Relaxed structures from a DFT study of the intrinsic stacking fault on (111) in a random diamond-cubic Ge0.833Sn0.167 alloy

They can include metastable forms and reference structures, such as a clean host or a free molecule. Learned potentials proposed many of the starting structures, and made any amorphous part.

The alloy (Ge120Sn24), relaxed in r2SCAN:
144
Lattice="12.3631 -7.1378 0 0 14.2756 0 2.0605 1.1896 20.2242" pbc="T T T"
Ge 8.075 4.826 0.246
Ge 6.163 1.172 0.258
Ge 4.207 -2.363 0.385
Ge 12.363 -2.381 0.409
Ge 2.102 1.189 0.374
Ge 10.289 8.349 0.378
Sn 0.071 11.966 0.42
Ge 8.222 -2.374 0.469
Ge 10.213 1.062 0.456
Ge 4.128 4.586 0.493
Sn 1.959 8.386 0.463
Ge 6.34 8.411 0.501
Ge 2.127 1.12 2.838
Ge 10.219 8.385 2.841
Ge 12.386 -2.236 2.883
Sn 6.146 1.141 2.88
Ge 10.361 1.171 2.923
Sn 8.143 4.728 2.852
Ge 4.16 11.825 2.906
Ge 8.248 -2.398 2.968
Ge 4.055 4.74 2.975
Ge 12.52 4.678 3.014
Ge 6.196 8.352 2.973
Ge 2.065 8.352 3.077
Sn 12.376 -4.728 3.737
Ge 10.316 -1.163 3.731
Ge 8.332 2.281 3.713
Ge 2.157 13.067 3.668
Ge 6.175 -1.316 3.77
Ge 4.022 2.398 3.815
Ge 2.051 5.99 3.766
Ge 6.056 5.991 3.799
Sn 10.403 5.983 3.838
Ge 4.136 9.494 3.786
Ge 8.237 9.502 3.789
Ge 12.386 2.35 3.864
Ge 6.184 -1.111 6.241
Ge 10.45 -1.149 6.219
Ge 4.039 2.411 6.311
Sn 8.284 2.386 6.339
Ge 2.071 5.93 6.267
Ge 6.163 5.941 6.289
Ge 4.154 9.368 6.298
Ge 8.272 9.385 6.291
Sn 1.931 13.178 6.283
Ge 12.335 -4.733 6.392
Ge 12.375 2.367 6.369
Ge 10.281 5.975 6.465
Ge 12.394 -2.372 7.046
Ge 4.128 4.772 7.046
Sn 8.314 -2.374 7.122
Ge 6.055 1.204 7.116
Ge 6.21 8.248 7.129
Ge 2.06 8.282 7.136
Ge 10.431 1.109 7.22
Ge 12.244 4.703 7.238
Ge 8.216 4.881 7.197
Ge 10.335 8.321 7.227
Sn 4.156 11.836 7.187
Ge 2.015 1.338 7.264
Ge 6.165 1.271 9.603
Ge 6.312 8.281 9.636
Sn 12.293 -2.394 9.682
Ge 10.28 1.18 9.722
Sn 4.158 4.782 9.69
Ge 8.305 4.786 9.684
Ge 12.344 4.751 9.724
Ge 1.956 8.332 9.656
Ge 10.339 8.269 9.721
Ge 8.295 -2.435 9.751
Ge 2.047 1.168 9.766
Ge 4.018 11.982 9.785
Ge 8.223 2.415 10.381
Ge 12.319 2.407 10.532
Ge 2.015 6.038 10.516
Ge 8.311 9.478 10.453
Ge 12.348 -4.867 10.597
Sn 6.19 -1.144 10.619
Ge 10.184 -1.146 10.627
Ge 4.126 2.29 10.567
Ge 10.332 5.923 10.551
Ge 6.351 5.971 10.566
Sn 4.138 9.51 10.557
Ge 1.989 13.095 10.585
Ge 2.034 5.864 12.938
Ge 4.124 2.345 13.038
Sn 8.242 2.343 13.027
Ge 12.407 2.507 13.013
Ge 6.315 5.879 13.04
Ge 10.384 5.943 13.047
Ge 12.362 -4.785 13.07
Ge 10.184 -1.246 13.095
Sn 8.209 9.477 13.073
Ge 2.052 13.138 13.089
Ge 6.129 -1.129 13.237
Ge 4.096 9.65 13.169
Ge 2.074 3.525 13.721
Sn 4.139 7.117 13.823
Ge 10.361 -3.566 13.923
Sn 12.328 0.038 13.893
Ge 6.09 3.574 13.926
Ge 10.383 3.617 13.893
Ge 8.336 6.985 13.911
Ge 12.378 7.162 13.922
Ge 2.053 10.788 13.914
Ge 8.213 -0.101 14.029
Ge 4.072 0.039 13.959
Ge 6.106 10.812 13.973
Ge 10.194 -3.601 16.397
Ge 4.107 -0.004 16.441
Sn 2.136 3.499 16.356
Ge 6.22 3.537 16.424
Ge 10.298 3.567 16.381
Ge 8.395 7.032 16.36
Ge 12.365 7.132 16.415
Ge 2.047 10.765 16.407
Ge 6.187 10.876 16.419
Ge 8.258 0.011 16.498
Ge 12.277 0.16 16.503
Sn 4.001 7.079 16.562
Ge 12.329 4.76 17.111
Ge 6.174 1.164 17.239
Ge 8.26 4.722 17.214
Ge 10.328 8.324 17.226
Sn 6.333 8.395 17.193
Ge 4.122 11.933 17.229
Ge 8.24 -2.341 17.298
Ge 2.055 1.07 17.301
Ge 10.254 1.255 17.304
Ge 1.904 8.452 17.334
Sn 12.274 -2.31 17.351
Ge 4.243 4.635 17.416
Ge 6.183 1.183 19.726
Ge 8.187 4.709 19.701
Sn 12.257 4.69 19.71
Ge 10.321 8.38 19.727
Ge 4.257 11.992 19.692
Ge 8.298 -2.371 19.808
Ge 10.255 1.142 19.801
Ge 14.273 1.149 19.787
Ge 2.07 1.337 19.776
Ge 4.126 4.723 19.872
Sn 6.327 8.256 19.933
Ge 12.334 -2.356 19.958

The alloy (Ge120Sn24), relaxed in r2SCAN:
144
Lattice="12.3631 -7.1378 0 0 14.2756 0 -2.0605 1.1896 20.2226" pbc="T T T"
Ge 8.067 4.825 0.244
Ge 6.161 1.17 0.258
Ge 10.284 -5.917 0.364
Ge 4.212 -2.365 0.373
Ge 2.106 1.196 0.387
Ge -0.005 4.762 0.415
Ge 8.221 -2.374 0.452
Ge 10.206 1.054 0.464
Ge 4.13 4.584 0.49
Sn 1.962 8.379 0.455
Ge 6.343 8.408 0.501
Sn 0.07 11.964 0.462
Ge 10.209 -5.871 2.821
Sn 8.125 4.726 2.849
Ge 8.248 -2.397 2.943
Ge 2.142 1.131 2.856
Sn 6.149 1.14 2.88
Ge 10.353 1.153 2.933
Ge 0.02 4.905 2.893
Ge 4.175 11.822 2.886
Ge 4.064 4.737 2.971
Ge 6.202 8.348 2.973
Ge 2.075 8.335 3.067
Ge 0.158 11.814 3.067
Ge 2.187 -1.207 3.655
Ge 8.329 2.283 3.717
Sn 0.004 2.411 3.731
Ge 6.188 -1.318 3.762
Ge 10.301 -1.182 3.755
Ge 4.047 2.41 3.841
Ge 2.065 5.973 3.768
Ge 6.046 5.994 3.822
Sn 10.372 6.007 3.811
Ge 4.141 9.491 3.762
Ge 8.231 9.521 3.789
Ge 0.026 9.448 3.86
Ge 6.302 -1.17 6.235
Ge 8.248 -4.753 6.3
Ge 10.338 -1.237 6.26
Sn 2.079 -1.047 6.263
Ge 4.103 2.422 6.346
Sn 8.267 2.402 6.342
Ge 2.078 5.886 6.271
Ge 6.133 5.98 6.322
Ge 4.151 9.364 6.263
Ge -0.05 2.417 6.382
Ge 10.134 6.096 6.42
Ge 0.002 9.347 6.354
Ge 8.289 -2.382 7.023
Ge 0.012 4.77 7.055
Ge 2.103 8.224 7.118
Ge 6.216 8.304 7.143
Ge 10.36 1.049 7.21
Ge 6.098 1.138 7.174
Ge 2.029 1.392 7.195
Ge 4.139 4.781 7.153
Ge 8.162 4.896 7.212
Sn 4.254 11.811 7.191
Sn -0.15 11.858 7.19
Ge 10.275 -5.867 7.254
Ge 2.198 8.274 9.628
Sn 8.177 -2.406 9.667
Ge 6.113 1.181 9.694
Ge 10.207 1.171 9.7
Ge 2.07 1.312 9.658
Sn 0.041 4.796 9.697
Ge 4.202 4.773 9.659
Ge 8.213 4.786 9.705
Ge 6.227 8.258 9.666
Ge 10.288 8.304 9.764
Ge 4.183 11.815 9.798
Ge -0.127 11.983 9.79
Ge 4.113 2.435 10.437
Ge 10.252 -1.119 10.543
Ge 8.18 2.412 10.48
Ge 6.205 5.931 10.545
Ge 4.203 9.45 10.455
Sn 2.062 -1.142 10.598
Ge 6.071 -1.145 10.62
Ge -0.001 2.302 10.574
Ge 2.247 5.965 10.55
Ge 10.222 5.963 10.604
Ge 8.222 9.4 10.584
Sn 0.027 9.51 10.563
Ge 10.274 -1.288 12.958
Ge -0.002 2.345 13.042
Ge 8.281 2.514 12.977
Ge 2.204 5.874 13.03
Ge 6.262 5.948 13.045
Ge 6.072 -1.24 13.089
Sn 4.13 2.355 13.067
Ge 10.291 6.002 13.1
Sn 4.095 9.463 13.075
Ge 8.236 9.485 13.063
Ge 2.007 -1.129 13.222
Ge -0.018 9.65 13.172
Ge 10.312 -3.625 13.733
Sn 0.026 7.112 13.815
Ge 6.244 -3.563 13.915
Sn 8.212 0.05 13.884
Ge 1.965 3.576 13.932
Ge 6.277 3.626 13.9
Ge 10.293 3.647 13.904
Ge 4.217 6.978 13.919
Ge 8.256 7.162 13.929
Ge 4.094 -0.104 14.023
Ge -0.045 0.037 13.961
Ge 1.994 10.813 13.969
Sn 10.378 -3.647 16.366
Ge 2.095 3.54 16.427
Ge 6.187 3.573 16.387
Ge 10.288 3.626 16.403
Ge 4.275 7.029 16.364
Ge 8.245 7.132 16.423
Ge 6.076 10.674 16.389
Ge 2.068 10.878 16.416
Ge -0.013 14.272 16.443
Ge 4.137 0.009 16.494
Ge 8.157 0.169 16.492
Sn -0.117 7.078 16.555
Ge 8.212 4.762 17.128
Ge 2.051 1.165 17.237
Ge 4.138 4.719 17.212
Ge 6.206 8.325 17.223
Sn 2.212 8.395 17.189
Ge -0.003 11.932 17.23
Ge 4.121 -2.343 17.292
Sn 8.152 -2.302 17.336
Ge 6.13 1.257 17.297
Ge 10.147 1.314 17.331
Ge 10.298 8.202 17.317
Ge 0.117 4.637 17.42
Ge 2.059 1.184 19.724
Ge 4.062 4.705 19.695
Sn 8.137 4.69 19.731
Ge 6.197 8.379 19.721
Ge 0.127 11.992 19.698
Ge 10.312 -5.806 19.795
Ge 4.177 -2.376 19.797
Ge 6.129 1.141 19.792
Ge 10.147 1.149 19.785
Ge 8.212 -2.348 19.942
Ge -0.001 4.727 19.876
Sn 2.208 8.254 19.928

The alloy (Ge120Sn24), relaxed in r2SCAN:
144
Lattice="12.3631 -7.1378 0 0 14.2756 0 0 -2.3793 20.2211" pbc="T T T"
Ge 8.071 4.823 0.24
Ge 6.161 1.158 0.264
Ge 10.288 -5.928 0.383
Ge 8.22 -2.36 0.45
Ge 12.354 -2.374 0.414
Ge 4.216 -2.35 0.357
Ge 2.102 1.184 0.394
Sn 0.074 11.974 0.407
Ge 10.205 1.044 0.461
Ge 4.123 4.586 0.488
Sn 1.956 8.376 0.495
Ge 6.345 8.406 0.52
Ge 10.221 -5.886 2.844
Sn 8.134 4.726 2.844
Ge 4.175 -2.427 2.86
Ge 8.246 -2.37 2.941
Ge 2.137 1.115 2.869
Sn 6.153 1.113 2.89
Ge 10.347 1.15 2.929
Ge 0.01 4.918 2.89
Ge 4.053 4.734 2.967
Ge 6.2 8.358 2.999
Ge 0.162 11.828 2.995
Ge 2.057 8.341 3.12
Ge 2.176 -1.232 3.676
Ge 8.326 2.278 3.702
Sn 0.015 2.432 3.725
Ge 4.132 9.545 3.738
Ge 8.248 -4.718 3.757
Ge 6.181 -1.338 3.82
Ge 10.3 -1.177 3.79
Ge 4.053 2.398 3.813
Ge 12.351 2.365 3.83
Ge 2.049 5.956 3.8
Ge 6.045 5.975 3.808
Sn 10.398 5.974 3.824
Ge 8.388 -4.674 6.24
Ge 4.156 9.64 6.222
Sn 2.044 -1.185 6.307
Ge 6.223 -1.234 6.33
Ge 10.346 -1.198 6.317
Ge 4.091 2.351 6.302
Sn 8.239 2.354 6.323
Ge 12.207 2.431 6.311
Ge 2.058 5.818 6.312
Ge 6.141 5.866 6.297
Ge 12.356 -4.732 6.37
Ge 10.265 5.995 6.448
Ge 10.33 -5.909 7.104
Ge 2.041 1.302 7.118
Ge 4.134 4.68 7.142
Sn 2.034 8.362 7.105
Sn 6.244 8.355 7.123
Ge 4.214 -2.379 7.17
Ge 8.31 -2.362 7.159
Ge 12.34 -2.404 7.173
Ge 6.078 1.117 7.158
Ge 10.358 1.108 7.22
Ge 8.22 4.836 7.2
Ge 12.236 4.727 7.254
Ge 4.157 -2.306 9.641
Ge 4.244 4.706 9.645
Sn 10.228 -5.963 9.726
Ge 8.213 -2.367 9.689
Ge 12.249 -2.363 9.68
Sn 2.1 1.223 9.739
Ge 6.24 1.179 9.657
Ge 10.31 1.177 9.711
Ge 8.261 4.701 9.696
Ge 1.95 8.428 9.728
Ge 12.34 4.694 9.761
Ge 6.233 8.272 9.751
Ge 6.182 -1.156 10.43
Ge 12.315 -4.66 10.541
Ge 2.069 -1.299 10.539
Ge 10.249 -1.158 10.533
Ge 8.271 2.344 10.503
Ge 6.245 5.907 10.452
Sn 2.077 5.961 10.541
Ge 8.115 -4.697 10.618
Ge 4.31 2.396 10.569
Ge 12.3 2.37 10.608
Ge 10.283 5.821 10.588
Sn 4.122 9.547 10.62
Ge 12.338 -4.835 12.956
Ge 2.063 -1.233 13.02
Ge 10.341 -1.059 13.015
Ge 4.269 2.31 13.04
Ge 8.324 2.373 13.018
Ge 8.121 -4.803 13.088
Sn 6.191 -1.222 13.061
Ge 12.359 2.423 13.104
Sn 6.149 5.91 13.072
Ge 10.302 5.915 13.061
Ge 2.038 6.092 13.158
Ge 4.064 9.571 13.237
Ge 0.016 -0.045 13.709
Sn 2.09 3.557 13.815
Sn 10.266 -3.526 13.898
Ge 4.026 0.007 13.921
Ge 8.329 0.061 13.9
Ge 12.356 0.077 13.919
Ge 6.286 3.419 13.91
Ge 10.317 3.588 13.917
Ge 8.305 7.147 13.91
Ge 6.148 -3.673 14.033
Ge 4.048 7.243 13.978
Ge 2.014 10.744 13.964
Sn 0.076 -0.07 16.344
Ge 4.154 -0.027 16.419
Ge 8.242 0.007 16.384
Ge 12.352 0.056 16.411
Ge 6.34 3.462 16.362
Ge 10.305 3.559 16.415
Ge 8.137 7.108 16.386
Ge 4.128 7.304 16.422
Ge 2.048 10.701 16.444
Ge 6.194 -3.561 16.499
Ge 10.218 -3.406 16.505
Sn 1.947 3.511 16.558
Ge 10.272 1.187 17.123
Ge 4.111 -2.401 17.231
Ge 6.197 1.148 17.216
Sn 4.277 4.824 17.199
Ge 8.27 4.757 17.224
Ge 2.063 8.357 17.236
Sn 10.215 -5.881 17.346
Ge 8.19 -2.311 17.289
Ge 12.211 -2.257 17.334
Ge 12.358 4.64 17.295
Ge 6.182 8.36 17.295
Ge 2.176 1.064 17.418
Ge 4.118 -2.379 19.712
Ge 6.121 1.13 19.705
Sn 10.197 1.111 19.724
Ge 8.26 4.81 19.726
Ge 2.198 8.411 19.7
Ge 8.189 -2.425 19.778
Ge 12.212 -2.42 19.785
Ge 0.009 -2.226 19.769
Ge 6.241 8.328 19.804
Ge 2.057 1.149 19.879
Sn 4.266 4.689 19.941
Ge 10.27 -5.926 19.956

The alloy (Ge120Sn24), relaxed in r2SCAN:
144
Lattice="12.3631 -7.1378 0 0 14.2756 0 -2.0605 1.1896 20.222" pbc="T T T"
Ge 6.163 1.166 0.248
Ge 8.068 4.83 0.265
Ge 10.286 -5.931 0.356
Ge 4.21 -2.359 0.393
Ge 2.112 1.19 0.374
Ge -0.011 4.766 0.427
Ge 8.214 -2.371 0.473
Ge 10.196 1.046 0.466
Ge 4.126 4.594 0.505
Sn 1.946 8.381 0.466
Ge 6.344 8.4 0.491
Sn 0.079 11.971 0.467
Ge 10.212 -5.893 2.811
Ge 2.151 1.13 2.84
Sn 6.153 1.132 2.867
Ge 10.338 1.144 2.932
Sn 8.127 4.735 2.874
Ge 0.005 4.908 2.908
Ge 4.169 11.833 2.914
Ge 8.24 -2.398 2.97
Ge 4.053 4.75 2.989
Ge 6.197 8.34 2.957
Ge 2.043 8.346 3.081
Ge 0.163 11.824 3.069
Ge 2.182 -1.19 3.692
Ge 8.324 2.281 3.71
Sn 0.011 2.401 3.693
Ge 4.134 9.483 3.731
Ge 6.186 -1.31 3.797
Ge 10.287 -1.184 3.787
Ge 4.061 2.41 3.815
Ge 2.041 5.988 3.783
Ge 6.043 5.999 3.832
Sn 10.391 5.995 3.837
Ge 8.233 9.502 3.76
Ge -0.013 9.468 3.859
Ge 4.172 9.351 6.194
Ge 8.372 9.432 6.227
Ge 10.296 -1.24 6.286
Ge 6.214 -1.125 6.265
Sn 2.09 -1.039 6.302
Ge -0.011 2.398 6.318
Ge 4.101 2.444 6.291
Sn 8.233 2.393 6.318
Ge 2.035 5.931 6.268
Ge 6.155 5.984 6.314
Ge -0.14 9.415 6.33
Ge 10.298 5.994 6.45
Ge 10.324 -3.592 7.026
Ge 2.029 3.57 7.027
Ge 6.082 3.663 7.139
Ge -0.035 7.06 7.143
Ge 4.096 7.069 7.126
Sn 2.067 10.583 7.097
Sn 6.232 10.668 7.14
Ge 8.271 -0.092 7.18
Ge -0.099 0.116 7.235
Ge 4.277 0.13 7.158
Ge 10.349 3.647 7.214
Ge 8.219 7.131 7.179
Ge 4.308 0.044 9.636
Ge 6.208 3.615 9.641
Ge 4.137 7.131 9.646
Sn 10.237 -3.618 9.664
Ge 8.242 0.019 9.697
Sn 2.108 3.524 9.651
Ge 10.227 3.665 9.681
Ge 0.007 7.062 9.664
Ge 8.162 7.139 9.703
Ge 2.19 10.648 9.701
Ge -0.106 14.281 9.712
Ge 6.175 10.692 9.778
Sn 2.124 -1.147 10.544
Ge 10.286 -1.13 10.472
Ge 4.295 2.339 10.463
Ge 8.231 2.437 10.466
Ge 6.163 5.933 10.522
Ge 2.101 6.003 10.534
Ge 4.165 9.467 10.469
Ge 6.226 -1.217 10.556
Ge -0.003 2.283 10.608
Ge 10.217 5.993 10.555
Ge 8.11 9.44 10.608
Sn -0.004 9.549 10.557
Ge 10.279 -1.285 12.919
Ge 8.277 2.527 12.985
Ge 2.164 5.887 13.032
Ge 6.251 5.948 13.043
Ge 6.083 -1.252 13.06
Ge -0.015 2.349 13.079
Sn 4.15 2.344 13.093
Ge 10.294 6.007 13.083
Sn 4.09 9.478 13.096
Ge 8.233 9.493 13.094
Ge 2.016 -1.136 13.194
Ge -0.039 9.67 13.181
Ge 10.305 -3.606 13.758
Sn -0.001 7.131 13.83
Ge 6.243 -3.557 13.942
Sn 8.215 0.048 13.868
Ge 1.965 3.581 13.931
Ge 6.279 3.636 13.926
Ge 10.281 3.663 13.921
Ge 4.198 6.979 13.907
Ge 8.254 7.16 13.924
Ge 4.101 -0.122 14.013
Ge -0.039 0.031 13.953
Ge 1.981 10.82 13.977
Sn 10.373 -3.635 16.386
Ge 2.103 3.541 16.429
Ge 6.192 3.579 16.409
Ge 10.283 3.635 16.418
Ge 4.266 7.027 16.357
Ge 8.246 7.127 16.42
Ge 6.072 10.679 16.409
Ge 2.063 10.883 16.424
Ge -0.007 14.264 16.435
Ge 4.142 -0.004 16.485
Ge 8.16 0.164 16.483
Sn -0.128 7.083 16.567
Ge 2.059 1.158 17.226
Ge 4.141 4.723 17.226
Ge 8.215 4.766 17.154
Ge 6.205 8.319 17.214
Sn 2.207 8.397 17.188
Ge -0.001 11.933 17.243
Ge 4.117 -2.344 17.308
Ge 6.133 1.25 17.288
Ge 10.14 1.318 17.334
Ge 10.304 8.2 17.303
Sn 8.148 -2.299 17.359
Ge 0.124 4.64 17.427
Ge 2.065 1.179 19.713
Ge 4.064 4.71 19.711
Ge 6.199 8.371 19.71
Ge 0.131 11.992 19.709
Ge 10.319 -5.809 19.779
Ge 4.173 -2.376 19.814
Ge 6.128 1.134 19.783
Ge 10.139 1.148 19.785
Sn 8.141 4.692 19.756
Ge 0.002 4.729 19.885
Sn 2.198 8.258 19.93
Ge 8.207 -2.351 19.964

The alloy (Ge120Sn24), relaxed in r2SCAN:
144
Lattice="12.3631 -7.1378 0 0 14.2756 0 0 -2.3793 20.2238" pbc="T T T"
Ge 6.166 1.17 0.248
Ge 8.071 4.829 0.262
Ge 10.291 -5.934 0.363
Ge 4.216 -2.358 0.391
Ge 12.352 -2.378 0.427
Ge 10.2 1.047 0.447
Ge 2.107 1.194 0.377
Ge 8.214 -2.37 0.471
Ge 4.122 4.591 0.517
Sn 1.949 8.38 0.461
Ge 6.342 8.401 0.503
Sn 0.078 11.97 0.452
Ge 10.221 -5.901 2.82
Ge 2.145 1.129 2.846
Ge 4.175 -2.441 2.906
Sn 6.16 1.134 2.868
Ge 10.344 1.144 2.914
Sn 8.136 4.734 2.866
Ge 0.006 4.898 2.908
Ge 8.239 -2.397 2.968
Ge 4.05 4.744 3.003
Ge 6.195 8.34 2.975
Ge 0.166 11.825 3.047
Ge 2.046 8.338 3.079
Ge 2.186 -1.198 3.676
Ge 8.335 2.284 3.705
Sn 0.01 2.399 3.726
Ge 4.124 9.495 3.738
Ge 8.244 -4.772 3.756
Ge 6.184 -1.305 3.804
Ge 10.29 -1.184 3.768
Ge 12.353 2.338 3.828
Ge 4.061 2.4 3.816
Ge 2.032 5.982 3.8
Ge 6.05 5.988 3.83
Sn 10.4 5.983 3.846
Ge 8.389 -4.839 6.219
Ge 4.15 9.375 6.203
Ge 10.299 -1.233 6.259
Sn 2.095 -1.061 6.281
Ge 6.207 -1.119 6.278
Ge 12.221 2.299 6.288
Ge 4.096 2.429 6.289
Sn 8.249 2.396 6.313
Ge 2.021 5.934 6.293
Ge 6.166 5.965 6.309
Ge 12.356 -4.743 6.362
Ge 10.315 5.973 6.462
Ge 10.324 -3.567 7.047
Sn 6.241 -3.615 7.115
Ge 12.298 -0.029 7.118
Ge 2.045 3.563 7.061
Ge 6.083 3.63 7.137
Ge 4.107 7.081 7.07
Ge 12.289 -7.05 7.244
Ge 8.284 -0.092 7.154
Ge 4.25 0.12 7.178
Ge 8.239 7.128 7.152
Sn 2.034 10.584 7.153
Ge 10.367 3.626 7.251
Ge 4.226 7.134 9.547
Ge 12.25 0.15 9.624
Ge 6.217 3.536 9.641
Ge 12.34 -7.219 9.722
Ge 6.266 -3.524 9.736
Sn 10.257 -3.549 9.696
Ge 4.193 -0.052 9.666
Ge 8.241 0.035 9.658
Sn 2.113 3.428 9.692
Ge 10.286 3.598 9.738
Ge 8.217 7.12 9.662
Ge 1.949 10.745 9.779
Ge 6.188 5.898 10.39
Ge 12.325 -4.925 10.526
Ge 2.087 -1.176 10.515
Ge 6.244 -1.186 10.453
Ge 8.262 2.388 10.488
Ge 10.257 5.944 10.536
Sn 2.042 6.081 10.54
Ge 8.139 -4.845 10.594
Ge 10.287 -1.026 10.552
Ge 4.306 2.25 10.556
Ge 12.295 2.447 10.588
Sn 4.127 9.549 10.598
Ge 12.338 -4.888 12.961
Ge 2.062 -1.197 13.026
Ge 10.346 -1.021 13.045
Ge 4.259 2.28 13.046
Ge 8.316 2.381 13.021
Sn 6.14 5.925 13.041
Ge 10.3 5.944 13.049
Ge 8.126 -4.845 13.085
Sn 6.195 -1.218 13.093
Ge 12.355 2.432 13.105
Ge 2.028 6.129 13.17
Ge 4.068 9.548 13.232
Ge 0.012 -0.061 13.777
Sn 2.08 3.566 13.776
Sn 10.267 -3.528 13.863
Ge 8.326 0.076 13.933
Ge 6.271 3.427 13.889
Ge 10.312 3.606 13.9
Ge 8.299 7.13 13.936
Ge 2.023 10.755 13.938
Ge 6.153 -3.69 14.018
Ge 4.024 0.001 13.964
Ge 12.355 0.1 13.96
Ge 4.048 7.237 14.004
Ge 6.332 3.47 16.345
Sn 0.073 -0.079 16.398
Ge 8.241 0.017 16.412
Ge 12.351 0.069 16.442
Ge 10.303 3.571 16.405
Ge 8.13 7.1 16.406
Ge 4.128 7.302 16.445
Ge 2.054 10.709 16.428
Ge 6.197 -3.567 16.489
Ge 10.216 -3.403 16.48
Ge 4.157 -0.03 16.451
Sn 1.94 3.519 16.525
Ge 10.271 1.207 17.14
Ge 4.116 -2.408 17.241
Ge 6.194 1.166 17.226
Sn 4.268 4.818 17.2
Ge 8.265 4.753 17.225
Ge 2.066 8.375 17.244
Ge 8.19 -2.315 17.287
Ge 12.206 -2.257 17.328
Ge 6.18 8.364 17.307
Ge -0.001 11.763 17.309
Sn 10.206 -5.869 17.352
Ge 2.179 1.084 17.424
Ge 4.124 -2.386 19.724
Ge 6.12 1.149 19.714
Sn 10.199 1.128 19.741
Ge 8.259 4.805 19.722
Ge 2.198 8.429 19.709
Ge 8.187 -2.433 19.779
Ge 12.205 -2.426 19.78
Ge 0.016 -2.24 19.781
Ge 6.236 8.331 19.814
Ge 2.06 1.166 19.883
Sn 4.26 4.685 19.939
Ge 10.266 -5.922 19.963

The alloy (Ge120Sn24), relaxed in r2SCAN:
144
Lattice="12.3631 -7.1378 0 0 14.2756 0 2.0605 1.1896 20.2237" pbc="T T T"
Ge 6.166 1.169 0.253
Ge 8.072 4.835 0.263
Ge 4.213 -2.359 0.397
Ge 12.357 -2.376 0.422
Ge 2.111 1.191 0.371
Ge 10.288 8.341 0.354
Sn 0.075 11.973 0.448
Ge 8.213 -2.37 0.478
Ge 10.2 1.048 0.455
Ge 4.123 4.595 0.514
Sn 1.95 8.379 0.464
Ge 6.342 8.406 0.5
Ge 2.151 1.127 2.835
Ge 10.22 8.377 2.809
Ge 12.377 -2.236 2.902
Sn 6.16 1.138 2.871
Ge 10.345 1.149 2.919
Sn 8.137 4.745 2.872
Ge 4.174 11.832 2.92
Ge 8.24 -2.395 2.979
Ge 4.05 4.749 2.999
Ge 12.529 4.685 3.047
Ge 6.195 8.346 2.974
Ge 2.048 8.339 3.078
Sn 12.377 -4.741 3.699
Ge 8.333 2.292 3.705
Ge 2.18 13.08 3.676
Ge 6.18 -1.3 3.811
Ge 10.3 -1.182 3.763
Ge 12.357 2.332 3.837
Ge 4.058 2.404 3.811
Ge 2.036 5.986 3.803
Ge 6.042 5.996 3.831
Sn 10.407 5.992 3.844
Ge 4.121 9.484 3.755
Ge 8.246 9.499 3.761
Ge 10.318 -1.236 6.249
Ge 4.145 9.352 6.227
Ge 8.391 9.424 6.226
Ge 12.36 -4.749 6.329
Ge 6.198 -1.108 6.287
Ge 12.232 2.286 6.3
Ge 4.086 2.434 6.284
Sn 8.246 2.402 6.312
Ge 2.024 5.933 6.297
Ge 6.153 5.971 6.311
Sn 2.086 13.229 6.28
Ge 10.326 5.982 6.459
Ge 10.341 -3.575 7.018
Ge 2.03 3.562 7.045
Ge 8.301 -0.097 7.123
Ge 6.069 3.64 7.124
Ge 4.099 7.059 7.141
Sn 2.04 10.601 7.145
Sn 6.236 10.664 7.089
Ge 12.312 -0.043 7.154
Ge 4.232 0.136 7.189
Ge 10.379 3.633 7.224
Ge 8.234 7.102 7.153
Ge 12.288 7.247 7.264
Ge 8.355 0.067 9.608
Ge 6.203 3.539 9.621
Sn 10.282 -3.565 9.655
Ge 4.076 0.035 9.678
Ge 12.354 0.086 9.689
Sn 2.07 3.524 9.676
Ge 10.323 3.607 9.7
Ge 4.121 7.036 9.66
Ge 8.213 7.063 9.663
Ge 6.252 10.643 9.697
Ge 12.325 7.121 9.755
Ge 1.956 10.788 9.765
Ge 8.277 2.41 10.367
Ge 6.191 5.861 10.493
Ge 10.289 5.938 10.541
Ge 2.016 6.018 10.458
Ge 8.171 9.39 10.475
Ge 12.337 -4.868 10.635
Sn 6.241 -1.168 10.577
Ge 10.322 -1.075 10.56
Ge 4.251 2.336 10.556
Ge 12.331 2.45 10.555
Sn 4.092 9.518 10.579
Ge 2.031 13.14 10.556
Ge 2.034 5.862 12.909
Sn 8.244 2.35 13.029
Ge 4.139 2.358 13.047
Ge 12.397 2.521 13.047
Ge 6.286 5.853 13.006
Ge 12.372 -4.776 13.108
Ge 10.203 -1.228 13.059
Ge 10.377 5.949 13.055
Sn 8.205 9.471 13.098
Ge 2.073 13.152 13.086
Ge 6.138 -1.142 13.216
Ge 4.094 9.664 13.198
Ge 2.087 3.536 13.742
Sn 4.133 7.118 13.817
Ge 10.364 -3.548 13.919
Sn 12.341 0.039 13.896
Ge 6.094 3.575 13.95
Ge 10.376 3.628 13.919
Ge 8.312 6.969 13.899
Ge 12.384 7.162 13.926
Ge 2.051 10.805 13.933
Ge 8.22 -0.104 14.005
Ge 4.093 0.044 13.953
Ge 6.108 10.816 13.996
Ge 10.188 -3.593 16.394
Ge 4.116 -0.003 16.436
Sn 2.14 3.504 16.374
Ge 6.224 3.539 16.443
Ge 10.294 3.575 16.404
Ge 8.377 7.022 16.352
Ge 12.366 7.127 16.419
Ge 2.044 10.776 16.425
Ge 6.183 10.882 16.437
Ge 8.261 0.006 16.48
Ge 12.281 0.157 16.504
Sn 3.998 7.077 16.557
Ge 12.325 4.762 17.14
Ge 6.179 1.159 17.236
Ge 8.255 4.725 17.238
Ge 10.317 8.321 17.205
Sn 6.325 8.394 17.195
Ge 4.119 11.938 17.247
Ge 8.237 -2.338 17.304
Ge 2.06 1.065 17.297
Ge 10.25 1.249 17.292
Ge 1.902 8.452 17.333
Sn 12.268 -2.31 17.36
Ge 4.244 4.639 17.43
Ge 6.187 1.179 19.722
Ge 8.182 4.714 19.723
Sn 12.255 4.691 19.742
Ge 10.314 8.376 19.707
Ge 4.254 11.994 19.712
Ge 8.295 -2.372 19.814
Ge 10.247 1.135 19.786
Ge 14.264 1.146 19.784
Ge 2.077 1.332 19.772
Ge 4.124 4.729 19.885
Sn 6.321 8.257 19.935
Ge 12.327 -2.355 19.969
